Relaxed structures from a DFT study of an adlayer of atomic Si on Si-terminated IrSi(011) (axes b < a < c)

They can include metastable forms and reference structures, such as a clean host or a free molecule. Learned potentials proposed many of the starting structures, and made any amorphous part.

A slab (Ir48Si49), relaxed in rev-vdW-DF2 with the first 48 atoms held:
97
Lattice="13.176 0 0 -5.5698 11.9409 0 0 0 22.5" pbc="T T F"
Si 6.923 2.416 6
Si -0.296 2.818 6
Si 2.237 5.401 6
Si 8.194 5.803 6
Si -2.449 8.386 6
Si 3.507 8.788 6
Si 6.04 11.371 6
Si -1.179 11.774 6
Ir 0.398 0.6 6.788
Ir 4.62 2.107 6.788
Ir 8.888 3.585 6.788
Ir -0.066 5.092 6.788
Ir 4.201 6.571 6.788
Ir 8.423 8.078 6.788
Ir -0.485 9.556 6.788
Ir 3.737 11.063 6.788
Ir 6.696 0.194 7.05
Ir 10.963 1.672 7.05
Ir 2.009 3.179 7.05
Ir 6.277 4.657 7.05
Ir -2.677 6.164 7.05
Ir 1.59 7.643 7.05
Ir 5.812 9.15 7.05
Ir -3.096 10.628 7.05
Si 2.703 0.961 7.837
Si 8.66 1.364 7.837
Si 11.193 3.947 7.837
Si 3.973 4.349 7.837
Si 6.506 6.932 7.837
Si -0.713 7.334 7.837
Si 1.82 9.917 7.837
Si 7.777 10.319 7.837
Si 12.434 0.724 8.916
Si 5.215 1.126 8.916
Si 7.747 3.709 8.916
Si 0.528 4.111 8.916
Si 3.061 6.694 8.916
Si 9.018 7.096 8.916
Si -1.625 9.68 8.916
Si 4.331 10.082 8.916
Ir 10.131 0.415 9.704
Ir 1.222 1.894 9.704
Ir 5.444 3.401 9.704
Ir 9.712 4.879 9.704
Ir 0.758 6.386 9.704
Ir 5.025 7.864 9.704
Ir -3.929 9.371 9.704
Ir 0.339 10.849 9.704
Ir 7.546 1.532 9.941
Ir -1.376 2.994 9.925
Ir 2.841 4.492 9.914
Ir -1.84 7.479 9.938
Ir 2.432 8.955 9.918
Ir 6.642 10.46 9.919
Ir -2.256 11.938 9.918
Ir 7.103 5.967 9.958
Si 3.518 2.283 10.753
Si 9.525 2.653 10.784
Si -1.166 5.27 10.782
Si 4.806 5.645 10.753
Si 7.322 8.248 10.784
Si 0.149 8.627 10.756
Si 2.632 11.242 10.76
Si -4.554 11.616 10.751
Si 8.633 5.197 11.761
Si 0.12 2.189 11.891
Si 6.161 2.58 11.889
Si 1.486 5.537 11.885
Si 3.939 8.168 11.873
Si -3.226 8.491 11.903
Si -0.741 11.145 11.884
Si 5.277 11.501 11.887
Ir 6.882 0.354 12.618
Ir 10.984 1.901 12.644
Ir 2.186 3.319 12.603
Ir 1.649 7.865 12.621
Ir 6.026 9.283 12.615
Ir -3.058 10.833 12.595
Ir -2.511 6.299 12.67
Ir 4.223 1.386 12.815
Ir -0.448 4.385 12.849
Ir 6.352 4.854 12.808
Ir 3.737 5.902 12.835
Ir -0.968 8.898 12.809
Ir 3.345 10.347 12.826
Ir 7.512 11.88 12.818
Ir 8.392 2.981 12.893
Ir 8.023 7.316 12.982
Si 9.121 0.691 13.444
Si 1.888 1.098 13.402
Si -0.235 6.67 13.434
Si 5.642 7.123 13.438
Si 1.006 10.066 13.416
Si 4.416 3.655 13.479
Si 10.451 4.076 13.518
Si 8.254 9.651 13.466
Si 8.295 5.184 14.315

A slab (Ir48Si49), relaxed in rev-vdW-DF2 with the first 48 atoms held:
97
Lattice="13.176 0 0 -5.5698 11.9409 0 0 0 22.5" pbc="T T F"
Si 6.923 2.416 6
Si -0.296 2.818 6
Si 2.237 5.401 6
Si 8.194 5.803 6
Si -2.449 8.386 6
Si 3.507 8.788 6
Si 6.04 11.371 6
Si -1.179 11.774 6
Ir 0.398 0.6 6.788
Ir 4.62 2.107 6.788
Ir 8.888 3.585 6.788
Ir -0.066 5.092 6.788
Ir 4.201 6.571 6.788
Ir 8.423 8.078 6.788
Ir -0.485 9.556 6.788
Ir 3.737 11.063 6.788
Ir 6.696 0.194 7.05
Ir 10.963 1.672 7.05
Ir 2.009 3.179 7.05
Ir 6.277 4.657 7.05
Ir -2.677 6.164 7.05
Ir 1.59 7.643 7.05
Ir 5.812 9.15 7.05
Ir -3.096 10.628 7.05
Si 2.703 0.961 7.837
Si 8.66 1.364 7.837
Si 11.193 3.947 7.837
Si 3.973 4.349 7.837
Si 6.506 6.932 7.837
Si -0.713 7.334 7.837
Si 1.82 9.917 7.837
Si 7.777 10.319 7.837
Si 12.434 0.724 8.916
Si 5.215 1.126 8.916
Si 7.747 3.709 8.916
Si 0.528 4.111 8.916
Si 3.061 6.694 8.916
Si 9.018 7.096 8.916
Si -1.625 9.68 8.916
Si 4.331 10.082 8.916
Ir 10.131 0.415 9.704
Ir 1.222 1.894 9.704
Ir 5.444 3.401 9.704
Ir 9.712 4.879 9.704
Ir 0.758 6.386 9.704
Ir 5.025 7.864 9.704
Ir -3.929 9.371 9.704
Ir 0.339 10.849 9.704
Ir 7.528 1.51 9.918
Ir -1.36 3.008 9.941
Ir 7.113 5.963 9.919
Ir -1.834 7.481 9.925
Ir 2.427 8.955 9.936
Ir 6.643 10.463 9.918
Ir -2.259 11.935 9.914
Ir 2.845 4.48 9.956
Si 3.524 2.262 10.75
Si 7.324 8.245 10.746
Si -4.548 11.615 10.748
Si 9.517 2.658 10.754
Si -1.182 5.276 10.78
Si 4.818 5.643 10.778
Si 0.139 8.633 10.777
Si 2.627 11.242 10.752
Si 1.492 5.527 11.759
Si 0.167 2.182 11.887
Si 6.168 2.529 11.872
Si 8.624 5.152 11.885
Si 3.92 8.116 11.901
Si -3.203 8.482 11.89
Si -0.749 11.136 11.885
Si 5.275 11.488 11.883
Ir 6.864 0.325 12.614
Ir 11.019 1.894 12.612
Ir 6.295 4.893 12.606
Ir -2.487 6.264 12.639
Ir 5.973 9.254 12.587
Ir -3.055 10.832 12.597
Ir 1.632 7.838 12.661
Ir 4.199 1.389 12.829
Ir 8.394 2.912 12.816
Ir 2.144 3.314 12.808
Ir 8.022 7.337 12.81
Ir -0.974 8.895 12.841
Ir 3.336 10.334 12.802
Ir 7.509 11.859 12.806
Ir -0.414 4.373 12.882
Ir 3.668 5.87 12.975
Si 9.13 0.674 13.415
Si 4.503 3.631 13.437
Si 10.377 4.064 13.442
Si 8.235 9.622 13.4
Si 1.005 10.055 13.432
Si 1.875 1.052 13.479
Si -0.289 6.7 13.517
Si 5.688 7.066 13.463
Si 1.624 5.21 14.314

A slab (Ir48Si52), relaxed in rev-vdW-DF2 with the first 48 atoms held:
100
Lattice="13.176 0 0 -5.5698 11.9409 0 0 0 22.5" pbc="T T F"
Si 6.923 2.416 6
Si -0.296 2.818 6
Si 2.237 5.401 6
Si 8.194 5.803 6
Si -2.449 8.386 6
Si 3.507 8.788 6
Si 6.04 11.371 6
Si -1.179 11.774 6
Ir 0.398 0.6 6.788
Ir 4.62 2.107 6.788
Ir 8.888 3.585 6.788
Ir -0.066 5.092 6.788
Ir 4.201 6.571 6.788
Ir 8.423 8.078 6.788
Ir -0.485 9.556 6.788
Ir 3.737 11.063 6.788
Ir 6.696 0.194 7.05
Ir 10.963 1.672 7.05
Ir 2.009 3.179 7.05
Ir 6.277 4.657 7.05
Ir -2.677 6.164 7.05
Ir 1.59 7.643 7.05
Ir 5.812 9.15 7.05
Ir -3.096 10.628 7.05
Si 2.703 0.961 7.837
Si 8.66 1.364 7.837
Si 11.193 3.947 7.837
Si 3.973 4.349 7.837
Si 6.506 6.932 7.837
Si -0.713 7.334 7.837
Si 1.82 9.917 7.837
Si 7.777 10.319 7.837
Si 12.434 0.724 8.916
Si 5.215 1.126 8.916
Si 7.747 3.709 8.916
Si 0.528 4.111 8.916
Si 3.061 6.694 8.916
Si 9.018 7.096 8.916
Si -1.625 9.68 8.916
Si 4.331 10.082 8.916
Ir 10.131 0.415 9.704
Ir 1.222 1.894 9.704
Ir 5.444 3.401 9.704
Ir 9.712 4.879 9.704
Ir 0.758 6.386 9.704
Ir 5.025 7.864 9.704
Ir -3.929 9.371 9.704
Ir 0.339 10.849 9.704
Ir 3.325 0.049 9.978
Ir 7.535 1.501 9.979
Ir -1.383 2.985 9.979
Ir 2.883 4.527 9.978
Ir 7.128 6.019 9.978
Ir -1.838 7.471 9.979
Ir 2.42 8.956 9.979
Ir 6.687 10.497 9.978
Si 3.512 2.315 10.821
Si 9.499 2.669 10.788
Si -1.155 5.259 10.788
Si 4.858 5.654 10.821
Si 7.315 8.285 10.821
Si 0.126 8.639 10.788
Si 2.648 11.229 10.788
Si -4.515 11.624 10.821
Si 0.198 2.231 11.776
Si 6.184 2.614 11.776
Si 4 8.202 11.776
Si -3.189 8.585 11.776
Si 8.632 5.19 11.89
Si 1.496 5.539 11.891
Si -0.741 11.16 11.891
Si 5.299 11.509 11.891
Ir 2.231 3.35 12.721
Ir 6.337 4.93 12.721
Ir 6.034 9.32 12.721
Ir -3.036 10.901 12.722
Ir 6.865 0.316 12.786
Ir 11.002 1.877 12.787
Ir -2.508 6.287 12.786
Ir 1.629 7.848 12.786
Ir 13.093 0.054 12.93
Ir 4.328 1.441 12.931
Ir 3.721 6.025 12.931
Ir 8.132 7.411 12.931
Ir 8.363 2.887 12.968
Ir -0.478 4.321 12.968
Ir -1.01 8.857 12.968
Ir 3.325 10.292 12.968
Si 9.188 0.627 13.534
Si 10.302 4.114 13.534
Si -0.185 6.597 13.534
Si 0.929 10.084 13.534
Si 2 1.137 13.569
Si 4.43 3.786 13.568
Si 5.803 7.108 13.568
Si 8.233 9.756 13.569
Si -0.227 2.203 14.329
Si 6.338 2.218 14.329
Si -3.035 8.188 14.329
Si 3.575 8.174 14.329

A slab (Ir48Si52), relaxed in rev-vdW-DF2 with the first 48 atoms held:
100
Lattice="13.176 0 0 -5.5698 11.9409 0 0 0 22.5" pbc="T T F"
Si 6.923 2.416 6
Si -0.296 2.818 6
Si 2.237 5.401 6
Si 8.194 5.803 6
Si -2.449 8.386 6
Si 3.507 8.788 6
Si 6.04 11.371 6
Si -1.179 11.774 6
Ir 0.398 0.6 6.788
Ir 4.62 2.107 6.788
Ir 8.888 3.585 6.788
Ir -0.066 5.092 6.788
Ir 4.201 6.571 6.788
Ir 8.423 8.078 6.788
Ir -0.485 9.556 6.788
Ir 3.737 11.063 6.788
Ir 6.696 0.194 7.05
Ir 10.963 1.672 7.05
Ir 2.009 3.179 7.05
Ir 6.277 4.657 7.05
Ir -2.677 6.164 7.05
Ir 1.59 7.643 7.05
Ir 5.812 9.15 7.05
Ir -3.096 10.628 7.05
Si 2.703 0.961 7.837
Si 8.66 1.364 7.837
Si 11.193 3.947 7.837
Si 3.973 4.349 7.837
Si 6.506 6.932 7.837
Si -0.713 7.334 7.837
Si 1.82 9.917 7.837
Si 7.777 10.319 7.837
Si 12.434 0.724 8.916
Si 5.215 1.126 8.916
Si 7.747 3.709 8.916
Si 0.528 4.111 8.916
Si 3.061 6.694 8.916
Si 9.018 7.096 8.916
Si -1.625 9.68 8.916
Si 4.331 10.082 8.916
Ir 10.131 0.415 9.704
Ir 1.222 1.894 9.704
Ir 5.444 3.401 9.704
Ir 9.712 4.879 9.704
Ir 0.758 6.386 9.704
Ir 5.025 7.864 9.704
Ir -3.929 9.371 9.704
Ir 0.339 10.849 9.704
Ir 3.304 0.002 9.979
Ir 7.571 1.543 9.979
Ir -1.36 3.036 9.979
Ir 2.85 4.488 9.979
Ir 7.107 5.972 9.979
Ir -1.802 7.514 9.979
Ir 2.443 9.007 9.979
Ir 6.653 10.458 9.979
Si 3.532 2.275 10.791
Si 9.545 2.669 10.823
Si -1.174 5.301 10.823
Si 4.813 5.655 10.791
Si 7.335 8.245 10.792
Si 0.173 8.64 10.823
Si 2.629 11.272 10.823
Si -4.56 11.626 10.791
Si 8.69 5.225 11.776
Si 1.504 5.606 11.776
Si -0.683 11.195 11.776
Si 5.307 11.576 11.776
Si 0.149 2.21 11.893
Si 6.184 2.562 11.893
Si 3.952 8.18 11.893
Si -3.188 8.532 11.893
Ir 6.92 0.371 12.723
Ir 11.029 1.951 12.723
Ir -2.452 6.342 12.723
Ir 1.656 7.921 12.723
Ir 2.182 3.311 12.791
Ir 6.323 4.87 12.791
Ir 5.985 9.281 12.791
Ir -3.05 10.84 12.791
Ir 8.412 3.044 12.934
Ir -0.356 4.433 12.934
Ir -0.961 9.014 12.934
Ir 3.447 10.403 12.934
Ir 4.214 1.345 12.972
Ir 3.682 5.88 12.972
Ir 8.017 7.315 12.973
Ir 7.486 11.85 12.972
Si 1.818 1.137 13.537
Si 4.506 3.62 13.537
Si 5.621 7.107 13.538
Si 8.31 9.591 13.537
Si 9.121 0.806 13.568
Si 10.492 4.129 13.568
Si -0.252 6.776 13.568
Si 1.119 10.099 13.568
Si 1.653 5.218 14.331
Si 8.275 5.196 14.33
Si -1.098 11.167 14.33
Si 5.456 11.189 14.33

A slab (Ir48Si52), relaxed in rev-vdW-DF2 with the first 48 atoms held:
100
Lattice="13.176 0 0 -5.5698 11.9409 0 0 0 22.5" pbc="T T F"
Si 6.923 2.416 6
Si -0.296 2.818 6
Si 2.237 5.401 6
Si 8.194 5.803 6
Si -2.449 8.386 6
Si 3.507 8.788 6
Si 6.04 11.371 6
Si -1.179 11.774 6
Ir 0.398 0.6 6.788
Ir 4.62 2.107 6.788
Ir 8.888 3.585 6.788
Ir -0.066 5.092 6.788
Ir 4.201 6.571 6.788
Ir 8.423 8.078 6.788
Ir -0.485 9.556 6.788
Ir 3.737 11.063 6.788
Ir 6.696 0.194 7.05
Ir 10.963 1.672 7.05
Ir 2.009 3.179 7.05
Ir 6.277 4.657 7.05
Ir -2.677 6.164 7.05
Ir 1.59 7.643 7.05
Ir 5.812 9.15 7.05
Ir -3.096 10.628 7.05
Si 2.703 0.961 7.837
Si 8.66 1.364 7.837
Si 11.193 3.947 7.837
Si 3.973 4.349 7.837
Si 6.506 6.932 7.837
Si -0.713 7.334 7.837
Si 1.82 9.917 7.837
Si 7.777 10.319 7.837
Si 12.434 0.724 8.916
Si 5.215 1.126 8.916
Si 7.747 3.709 8.916
Si 0.528 4.111 8.916
Si 3.061 6.694 8.916
Si 9.018 7.096 8.916
Si -1.625 9.68 8.916
Si 4.331 10.082 8.916
Ir 10.131 0.415 9.704
Ir 1.222 1.894 9.704
Ir 5.444 3.401 9.704
Ir 9.712 4.879 9.704
Ir 0.758 6.386 9.704
Ir 5.025 7.864 9.704
Ir -3.929 9.371 9.704
Ir 0.339 10.849 9.704
Ir 3.304 0.014 9.981
Ir 7.551 1.533 9.959
Ir -1.383 2.999 9.981
Ir 2.864 4.518 9.959
Ir 7.107 5.984 9.982
Ir -1.822 7.504 9.959
Ir 2.42 8.969 9.981
Ir 6.667 10.489 9.959
Si 3.528 2.297 10.803
Si 9.52 2.659 10.787
Si -1.159 5.283 10.803
Si 4.834 5.644 10.787
Si 7.331 8.268 10.802
Si 0.148 8.629 10.787
Si 2.644 11.253 10.802
Si -4.539 11.615 10.786
Si 0.153 2.239 11.772
Si 8.642 5.224 11.773
Si 3.955 8.209 11.772
Si -0.73 11.195 11.772
Si 6.144 2.602 11.906
Si 1.457 5.588 11.906
Si -3.229 8.572 11.905
Si 5.261 11.558 11.906
Ir 6.92 0.379 12.64
Ir 2.233 3.365 12.64
Ir -2.453 6.35 12.64
Ir 6.036 9.335 12.64
Ir 11.027 1.897 12.867
Ir 8.402 2.983 12.873
Ir 6.34 4.883 12.868
Ir 3.715 5.969 12.873
Ir 1.654 7.869 12.868
Ir -0.971 8.954 12.874
Ir -3.033 10.853 12.866
Ir 7.518 11.939 12.873
Ir 4.232 1.367 12.997
Ir -0.454 4.353 12.995
Ir 8.035 7.338 12.995
Ir 3.349 10.324 12.995
Si 1.887 1.19 13.53
Si 10.377 4.175 13.53
Si 5.69 7.16 13.532
Si 1.004 10.146 13.531
Si 9.116 0.71 13.577
Si 4.428 3.695 13.577
Si -0.258 6.681 13.577
Si 8.232 9.665 13.576
Si -0.204 2.234 14.358
Si 8.286 5.219 14.358
Si 3.602 8.206 14.356
Si -1.089 11.191 14.355

A slab (Ir48Si52), relaxed in rev-vdW-DF2 with the first 48 atoms held:
100
Lattice="13.176 0 0 -5.5698 11.9409 0 0 0 22.5" pbc="T T F"
Si 6.923 2.416 6
Si -0.296 2.818 6
Si 2.237 5.401 6
Si 8.194 5.803 6
Si -2.449 8.386 6
Si 3.507 8.788 6
Si 6.04 11.371 6
Si -1.179 11.774 6
Ir 0.398 0.6 6.788
Ir 4.62 2.107 6.788
Ir 8.888 3.585 6.788
Ir -0.066 5.092 6.788
Ir 4.201 6.571 6.788
Ir 8.423 8.078 6.788
Ir -0.485 9.556 6.788
Ir 3.737 11.063 6.788
Ir 6.696 0.194 7.05
Ir 10.963 1.672 7.05
Ir 2.009 3.179 7.05
Ir 6.277 4.657 7.05
Ir -2.677 6.164 7.05
Ir 1.59 7.643 7.05
Ir 5.812 9.15 7.05
Ir -3.096 10.628 7.05
Si 2.703 0.961 7.837
Si 8.66 1.364 7.837
Si 11.193 3.947 7.837
Si 3.973 4.349 7.837
Si 6.506 6.932 7.837
Si -0.713 7.334 7.837
Si 1.82 9.917 7.837
Si 7.777 10.319 7.837
Si 12.434 0.724 8.916
Si 5.215 1.126 8.916
Si 7.747 3.709 8.916
Si 0.528 4.111 8.916
Si 3.061 6.694 8.916
Si 9.018 7.096 8.916
Si -1.625 9.68 8.916
Si 4.331 10.082 8.916
Ir 10.131 0.415 9.704
Ir 1.222 1.894 9.704
Ir 5.444 3.401 9.704
Ir 9.712 4.879 9.704
Ir 0.758 6.386 9.704
Ir 5.025 7.864 9.704
Ir -3.929 9.371 9.704
Ir 0.339 10.849 9.704
Ir 3.319 0.015 9.94
Ir 7.556 1.516 9.982
Ir -1.365 3.027 9.972
Ir 2.86 4.489 9.98
Ir 7.103 5.973 9.969
Ir -1.821 7.49 9.965
Ir 2.44 8.982 9.965
Ir 6.655 10.457 9.975
Si 3.525 2.28 10.781
Si 9.522 2.663 10.844
Si -1.174 5.289 10.816
Si 4.825 5.656 10.807
Si 7.335 8.243 10.789
Si 0.164 8.64 10.786
Si 2.635 11.248 10.779
Si -4.548 11.627 10.785
Si 6.236 2.617 11.792
Si 8.659 5.201 11.781
Si 1.523 5.576 11.769
Si 5.317 11.561 11.773
Si 0.185 2.202 11.91
Si 3.974 8.175 11.887
Si -3.181 8.516 11.887
Si -0.679 11.175 11.886
Ir -3.041 10.904 12.616
Ir 11.015 1.97 12.688
Ir -2.504 6.3 12.718
Ir 1.69 7.882 12.699
Ir 2.198 3.324 12.848
Ir 6.383 4.916 12.797
Ir -0.945 8.93 12.84
Ir 5.971 9.317 12.796
Ir 6.888 0.384 12.855
Ir 4.276 1.407 12.877
Ir -0.365 4.416 12.918
Ir 3.393 10.393 12.882
Ir 3.724 5.895 12.999
Ir 8.025 7.376 12.989
Ir 7.482 11.873 12.985
Ir 8.37 2.99 13.122
Si 9.206 0.734 13.548
Si 1.914 1.094 13.547
Si -0.264 6.753 13.537
Si 8.349 9.65 13.468
Si 1.033 10.065 13.517
Si 4.508 3.688 13.568
Si 10.506 4.102 13.598
Si 5.644 7.139 13.57
Si 1.643 5.293 14.322
Si 6.317 2.174 14.414
Si 8.399 5.309 14.356
Si 5.494 11.171 14.36

A slab (Ir48Si56), relaxed in rev-vdW-DF2 with the first 48 atoms held:
104
Lattice="13.176 0 0 -5.5698 11.9409 0 0 0 22.5" pbc="T T F"
Si 6.923 2.416 6
Si -0.296 2.818 6
Si 2.237 5.401 6
Si 8.194 5.803 6
Si -2.449 8.386 6
Si 3.507 8.788 6
Si 6.04 11.371 6
Si -1.179 11.774 6
Ir 0.398 0.6 6.788
Ir 4.62 2.107 6.788
Ir 8.888 3.585 6.788
Ir -0.066 5.092 6.788
Ir 4.201 6.571 6.788
Ir 8.423 8.078 6.788
Ir -0.485 9.556 6.788
Ir 3.737 11.063 6.788
Ir 6.696 0.194 7.05
Ir 10.963 1.672 7.05
Ir 2.009 3.179 7.05
Ir 6.277 4.657 7.05
Ir -2.677 6.164 7.05
Ir 1.59 7.643 7.05
Ir 5.812 9.15 7.05
Ir -3.096 10.628 7.05
Si 2.703 0.961 7.837
Si 8.66 1.364 7.837
Si 11.193 3.947 7.837
Si 3.973 4.349 7.837
Si 6.506 6.932 7.837
Si -0.713 7.334 7.837
Si 1.82 9.917 7.837
Si 7.777 10.319 7.837
Si 12.434 0.724 8.916
Si 5.215 1.126 8.916
Si 7.747 3.709 8.916
Si 0.528 4.111 8.916
Si 3.061 6.694 8.916
Si 9.018 7.096 8.916
Si -1.625 9.68 8.916
Si 4.331 10.082 8.916
Ir 10.131 0.415 9.704
Ir 1.222 1.894 9.704
Ir 5.444 3.401 9.704
Ir 9.712 4.879 9.704
Ir 0.758 6.386 9.704
Ir 5.025 7.864 9.704
Ir -3.929 9.371 9.704
Ir 0.339 10.849 9.704
Ir 7.54 1.51 9.999
Ir -1.384 2.99 9.999
Ir 2.853 4.5 9.955
Ir 7.103 5.985 10.006
Ir -1.828 7.495 9.962
Ir 2.434 8.96 9.979
Ir 6.661 10.484 9.967
Ir -2.272 11.93 9.98
Si -1.142 5.274 10.749
Si 4.823 5.637 10.747
Si 0.176 8.625 10.694
Si -4.533 11.614 10.74
Si 3.524 2.274 10.751
Si 9.525 2.657 10.751
Si 7.301 8.273 10.782
Si 2.62 11.239 10.778
Si 0.106 2.122 11.83
Si 8.597 5.095 11.826
Si 3.946 8.143 11.768
Si -3.302 8.54 11.833
Si -0.785 11.108 11.82
Si 6.12 2.548 11.883
Si 1.417 5.556 11.873
Si 5.198 11.496 11.885
Ir 2.141 3.343 12.63
Ir -2.568 6.266 12.573
Ir -1.049 8.717 12.729
Ir 5.942 9.261 12.651
Ir 6.758 0.319 12.78
Ir 3.711 5.896 12.839
Ir 1.649 7.787 12.837
Ir 7.456 11.762 12.832
Ir 11.034 1.815 12.941
Ir 8.367 2.825 12.887
Ir -0.518 4.301 12.941
Ir 6.368 4.819 12.945
Ir 3.244 10.287 12.948
Ir -3.017 10.787 12.915
Ir 4.146 1.381 12.998
Ir 8.001 7.316 12.992
Si 4.388 3.663 13.498
Si 8.186 9.595 13.543
Si 0.846 10.009 13.518
Si 9.077 0.602 13.573
Si 1.794 1.126 13.586
Si 10.318 4.098 13.585
Si 5.665 7.082 13.573
Si -0.195 6.554 13.744
Si 3.553 8.162 14.345
Si 12.571 1.263 14.726
Si 0.877 3.362 14.743
Si 9.376 6.258 14.7
Si -1.622 10.008 14.727
Si 5.391 0.283 14.812
Si 7.751 4.188 14.835
Si -1.804 7.569 15.082

A slab (Ir48Si56), relaxed in rev-vdW-DF2 with the first 48 atoms held:
104
Lattice="13.176 0 0 -5.5698 11.9409 0 0 0 22.5" pbc="T T F"
Si 6.923 2.416 6
Si -0.296 2.818 6
Si 2.237 5.401 6
Si 8.194 5.803 6
Si -2.449 8.386 6
Si 3.507 8.788 6
Si 6.04 11.371 6
Si -1.179 11.774 6
Ir 0.398 0.6 6.788
Ir 4.62 2.107 6.788
Ir 8.888 3.585 6.788
Ir -0.066 5.092 6.788
Ir 4.201 6.571 6.788
Ir 8.423 8.078 6.788
Ir -0.485 9.556 6.788
Ir 3.737 11.063 6.788
Ir 6.696 0.194 7.05
Ir 10.963 1.672 7.05
Ir 2.009 3.179 7.05
Ir 6.277 4.657 7.05
Ir -2.677 6.164 7.05
Ir 1.59 7.643 7.05
Ir 5.812 9.15 7.05
Ir -3.096 10.628 7.05
Si 2.703 0.961 7.837
Si 8.66 1.364 7.837
Si 11.193 3.947 7.837
Si 3.973 4.349 7.837
Si 6.506 6.932 7.837
Si -0.713 7.334 7.837
Si 1.82 9.917 7.837
Si 7.777 10.319 7.837
Si 12.434 0.724 8.916
Si 5.215 1.126 8.916
Si 7.747 3.709 8.916
Si 0.528 4.111 8.916
Si 3.061 6.694 8.916
Si 9.018 7.096 8.916
Si -1.625 9.68 8.916
Si 4.331 10.082 8.916
Ir 10.131 0.415 9.704
Ir 1.222 1.894 9.704
Ir 5.444 3.401 9.704
Ir 9.712 4.879 9.704
Ir 0.758 6.386 9.704
Ir 5.025 7.864 9.704
Ir -3.929 9.371 9.704
Ir 0.339 10.849 9.704
Ir 7.54 1.512 9.998
Ir -1.375 3.012 10.022
Ir 2.856 4.494 10.004
Ir 7.103 5.987 10.001
Ir -1.826 7.501 9.97
Ir 2.436 8.967 9.985
Ir 6.663 10.486 9.97
Ir -2.28 11.929 9.975
Si 0.179 8.63 10.695
Si 3.534 2.266 10.77
Si 9.511 2.673 10.752
Si -1.15 5.292 10.76
Si 4.833 5.645 10.753
Si 7.297 8.277 10.791
Si 2.618 11.242 10.787
Si -4.546 11.611 10.761
Si 0.165 2.183 11.784
Si 8.594 5.126 11.823
Si 3.97 8.166 11.776
Si -3.312 8.551 11.837
Si -0.777 11.126 11.812
Si 6.12 2.581 11.881
Si 1.429 5.547 11.877
Si 5.211 11.49 11.891
Ir -2.564 6.278 12.587
Ir -1.054 8.728 12.726
Ir 5.969 9.318 12.683
Ir 6.755 0.324 12.784
Ir 10.959 1.807 12.825
Ir 2.136 3.378 12.805
Ir 3.72 5.922 12.84
Ir 1.637 7.781 12.826
Ir 8.335 2.841 12.888
Ir 6.38 4.865 12.947
Ir -3 10.808 12.907
Ir 7.512 11.889 12.9
Ir 4.192 1.437 13.037
Ir -0.553 4.261 12.975
Ir 8.011 7.356 13.007
Ir 3.241 10.281 12.96
Si 1.885 1.117 13.506
Si 4.427 3.714 13.55
Si 0.847 10.008 13.509
Si 9.061 0.611 13.573
Si 10.265 4.125 13.589
Si 5.672 7.123 13.583
Si 8.188 9.649 13.564
Si -0.207 6.565 13.744
Si 3.523 8.151 14.35
Si -0.497 1.924 14.421
Si 9.366 6.279 14.717
Si -1.628 10.003 14.73
Si 5.398 0.246 14.82
Si 7.735 4.197 14.848
Si 0.965 3.856 14.908
Si -1.804 7.572 15.099

A slab (Ir48Si56), relaxed in rev-vdW-DF2 with the first 48 atoms held:
104
Lattice="13.176 0 0 -5.5698 11.9409 0 0 0 22.5" pbc="T T F"
Si 6.923 2.416 6
Si -0.296 2.818 6
Si 2.237 5.401 6
Si 8.194 5.803 6
Si -2.449 8.386 6
Si 3.507 8.788 6
Si 6.04 11.371 6
Si -1.179 11.774 6
Ir 0.398 0.6 6.788
Ir 4.62 2.107 6.788
Ir 8.888 3.585 6.788
Ir -0.066 5.092 6.788
Ir 4.201 6.571 6.788
Ir 8.423 8.078 6.788
Ir -0.485 9.556 6.788
Ir 3.737 11.063 6.788
Ir 6.696 0.194 7.05
Ir 10.963 1.672 7.05
Ir 2.009 3.179 7.05
Ir 6.277 4.657 7.05
Ir -2.677 6.164 7.05
Ir 1.59 7.643 7.05
Ir 5.812 9.15 7.05
Ir -3.096 10.628 7.05
Si 2.703 0.961 7.837
Si 8.66 1.364 7.837
Si 11.193 3.947 7.837
Si 3.973 4.349 7.837
Si 6.506 6.932 7.837
Si -0.713 7.334 7.837
Si 1.82 9.917 7.837
Si 7.777 10.319 7.837
Si 12.434 0.724 8.916
Si 5.215 1.126 8.916
Si 7.747 3.709 8.916
Si 0.528 4.111 8.916
Si 3.061 6.694 8.916
Si 9.018 7.096 8.916
Si -1.625 9.68 8.916
Si 4.331 10.082 8.916
Ir 10.131 0.415 9.704
Ir 1.222 1.894 9.704
Ir 5.444 3.401 9.704
Ir 9.712 4.879 9.704
Ir 0.758 6.386 9.704
Ir 5.025 7.864 9.704
Ir -3.929 9.371 9.704
Ir 0.339 10.849 9.704
Ir -1.839 7.489 9.943
Ir 6.658 10.506 9.95
Ir 7.535 1.505 9.987
Ir -1.382 2.98 9.989
Ir 2.865 4.508 9.966
Ir 7.11 5.993 10.034
Ir 2.439 8.96 9.976
Ir -2.278 11.936 9.981
Si 9.524 2.633 10.748
Si -1.138 5.259 10.743
Si 7.301 8.315 10.706
Si 0.16 8.629 10.669
Si 3.521 2.278 10.781
Si 4.817 5.644 10.797
Si 2.622 11.236 10.775
Si -4.536 11.592 10.776
Si 0.124 2.124 11.763
Si 8.557 5.009 11.8
Si 3.944 8.117 11.796
Si -3.362 8.538 11.847
Si -0.805 11.083 11.819
Si 6.088 2.52 11.888
Si 1.415 5.462 11.886
Si 5.203 11.476 11.898
Ir -2.581 6.225 12.505
Ir 2.172 3.281 12.618
Ir 5.984 9.265 12.56
Ir 7.954 7.195 12.737
Ir 1.559 7.726 12.71
Ir -1.091 8.701 12.703
Ir 6.769 0.28 12.754
Ir 7.484 11.86 12.845
Ir 10.975 1.784 12.86
Ir 8.334 2.8 12.877
Ir -0.55 4.237 12.909
Ir 6.315 4.792 12.917
Ir 3.705 5.942 12.929
Ir 3.23 10.225 12.925
Ir -3.037 10.763 12.92
Ir 4.175 1.335 13.032
Si 4.353 3.648 13.532
Si 10.271 4.095 13.532
Si 0.827 9.968 13.505
Si 9.078 0.558 13.578
Si 1.855 1.085 13.595
Si -0.246 6.485 13.699
Si 5.698 7.1 13.681
Si 8.142 9.623 13.652
Si -0.249 2.17 14.334
Si 3.273 8.083 14.356
Si 9.28 6.282 14.661
Si -1.639 9.981 14.728
Si 5.422 0.219 14.809
Si 7.707 4.182 14.797
Si -1.85 7.547 15.013
Si 7.393 7.984 15.178
